Relaxed point defects in Ga2TeSe (R3m)

Each is one defect in a periodic cell, named by the atoms that it adds and removes. Nearby atoms may have rearranged, and its site needn't be the most stable one. Unless it was free, the lattice is the bulk crystal's, which may come from another functional.

One interstitial H atom (Ga24HSe12Te12, charge +1), relaxed in r2SCAN+rVV10:
49
Lattice="-7.8436 2.2642 -8.2439 -1.9609 -7.9249 -8.2439 -9.8045 1.1321 8.2439" pbc="T T T"
H -9.834 -5.631 -15.226
Ga -9.8 -5.655 -13.556
Te -7.746 -4.462 -12.655
Te -11.859 -4.486 -12.64
Se -3.978 -6.767 -9.373
Se -7.856 -0.049 -9.358
Se -13.741 -3.398 -9.316
Se -9.813 -3.393 -9.329
Se -5.874 -3.387 -9.305
Ga -15.669 -4.556 -8.225
Ga -11.768 -4.536 -8.237
Ga -7.847 -4.529 -8.231
Ga -13.741 -1.136 -8.226
Ga -9.849 -1.144 -8.23
Ga -15.668 -4.546 -5.799
Ga -11.755 -4.533 -5.814
Ga -7.844 -4.532 -5.81
Ga -3.902 -4.525 -5.803
Ga -13.728 -1.13 -5.802
Ga -9.835 -1.144 -5.804
Ga -5.861 -1.12 -5.806
Te -7.849 -6.792 -4.492
Te -13.712 -3.398 -4.496
Te -9.803 -3.405 -4.487
Te -5.876 -3.391 -4.511
Te -1.961 -3.392 -4.474
Te -15.681 0.015 -4.486
Te -11.77 -0.001 -4.47
Te -3.919 0 -4.469
Te -7.855 -0.101 -4.415
Se -9.766 -5.635 -1.11
Se -11.77 -2.257 -1.098
Se -7.856 -2.268 -1.078
Se -3.943 -2.273 -1.094
Se -13.723 1.135 -1.098
Se -9.811 1.13 -1.086
Se -5.883 1.131 -1.081
Ga -13.707 -3.376 0.016
Ga -9.819 -3.363 0.014
Ga -15.652 0.006 0.015
Ga -11.764 0 0.009
Ga -7.849 -0.001 0.006
Ga -3.946 -0.03 0.012
Ga -9.804 -3.363 2.44
Ga -11.769 -0.002 2.44
Ga -7.84 0.003 2.429
Ga -3.935 -0.021 2.441
Te -9.803 1.131 3.747
Ga -9.815 1.133 7.833

One interstitial H atom (Ga24HSe12Te12, charge -1), loosely relaxed in r2SCAN+rVV10:
49
Lattice="-7.8436 2.2642 -8.2439 -1.9609 -7.9249 -8.2439 -9.8045 1.1321 8.2439" pbc="T T T"
Ga -9.678 -5.593 -13.979
Te -11.742 -4.513 -12.718
Te -7.735 -4.47 -12.71
Se -9.796 -3.457 -9.37
Se -3.971 -6.771 -9.348
Se -13.67 -3.387 -9.326
Se -5.856 -3.38 -9.306
Se -7.859 -0.054 -9.339
Ga -15.705 -4.445 -8.275
Ga -9.817 -1.175 -8.276
Ga -11.737 -4.535 -8.238
Ga -7.834 -4.535 -8.25
Ga -8.512 1.879 -7.93
H -9.809 1.147 -7.299
Ga -9.763 -1.106 -5.855
Ga -15.618 -4.506 -5.847
Ga -11.697 -4.515 -5.81
Ga -7.811 -4.513 -5.818
Ga -3.883 -4.528 -5.804
Ga -13.692 -1.116 -5.826
Ga -5.858 -1.104 -5.801
Te -7.802 -6.76 -4.479
Te -13.664 -3.378 -4.502
Te -9.752 -3.374 -4.485
Te -5.846 -3.376 -4.505
Te -1.916 -3.385 -4.503
Te -15.637 0.037 -4.497
Te -11.725 0.019 -4.527
Te -7.818 0.006 -4.475
Te -3.889 0.03 -4.497
Se -9.724 -5.615 -1.093
Se -11.741 -2.268 -1.065
Se -3.932 -2.272 -1.118
Se -7.807 -2.22 -1.082
Se -9.816 1.125 -1.07
Se -13.719 1.155 -1.061
Se -5.924 1.164 -1.122
Ga -9.736 -3.457 -0.032
Ga -13.7 -3.401 0.014
Ga -5.866 -3.391 -0.01
Ga -15.678 0.021 0.017
Ga -11.769 -0.007 0.014
Ga -7.826 0.025 0.008
Ga -3.937 -0.004 -0.023
Ga -9.744 -3.356 2.397
Ga -11.73 0.019 2.438
Ga -7.796 0.042 2.438
Ga -3.879 0.018 2.396
Te -9.769 1.151 3.766

One interstitial H atom (Ga24HSe12Te12, atomic moments summing to 0.7 μB), loosely relaxed in r2SCAN+rVV10:
49
Lattice="-7.8436 2.2642 -8.2439 -1.9609 -7.9249 -8.2439 -9.8045 1.1321 8.2439" pbc="T T T"
H -9.792 -5.645 -15.259
Ga -9.767 -5.641 -13.604
Te -11.839 -4.493 -12.585
Te -7.739 -4.457 -12.544
Se -4.088 -6.697 -9.463
Se -7.846 -0.196 -9.476
Se -13.729 -3.4 -9.289
Se -9.831 -3.418 -9.314
Se -5.867 -3.39 -9.277
Ga -3.931 -4.553 -8.222
Ga -15.709 -4.513 -8.216
Ga -11.773 -4.549 -8.227
Ga -7.849 -4.526 -8.224
Ga -13.735 -1.127 -8.229
Ga -9.798 -1.148 -8.248
Ga -5.912 -1.132 -8.228
Ga -3.914 -4.565 -5.795
Ga -15.711 -4.512 -5.779
Ga -11.75 -4.53 -5.807
Ga -7.838 -4.526 -5.799
Ga -13.713 -1.122 -5.809
Ga -9.785 -1.114 -5.812
Ga -5.9 -1.104 -5.8
Te -7.838 -6.797 -4.497
Te -13.711 -3.392 -4.504
Te -9.8 -3.385 -4.495
Te -5.87 -3.382 -4.508
Te -1.967 -3.4 -4.497
Te -15.667 0.014 -4.488
Te -11.753 0.012 -4.497
Te -3.931 0.004 -4.486
Te -7.85 -0.09 -4.351
Se -9.671 -5.575 -1.205
Se -11.775 -2.273 -1.056
Se -7.857 -2.256 -1.059
Se -3.926 -2.267 -1.076
Se -13.749 1.143 -1.053
Se -9.824 1.12 -1.075
Se -5.91 1.135 -1.06
Ga -9.804 -3.415 0.023
Ga -11.783 -0.005 0.016
Ga -7.864 0.001 0.019
Ga -3.928 0.008 0
Ga -11.777 0.001 2.442
Ga -7.842 0.005 2.441
Ga -3.892 0.012 2.436
Ga -9.793 -3.411 2.462
Te -9.811 1.133 3.757
Ga -9.831 1.11 7.741
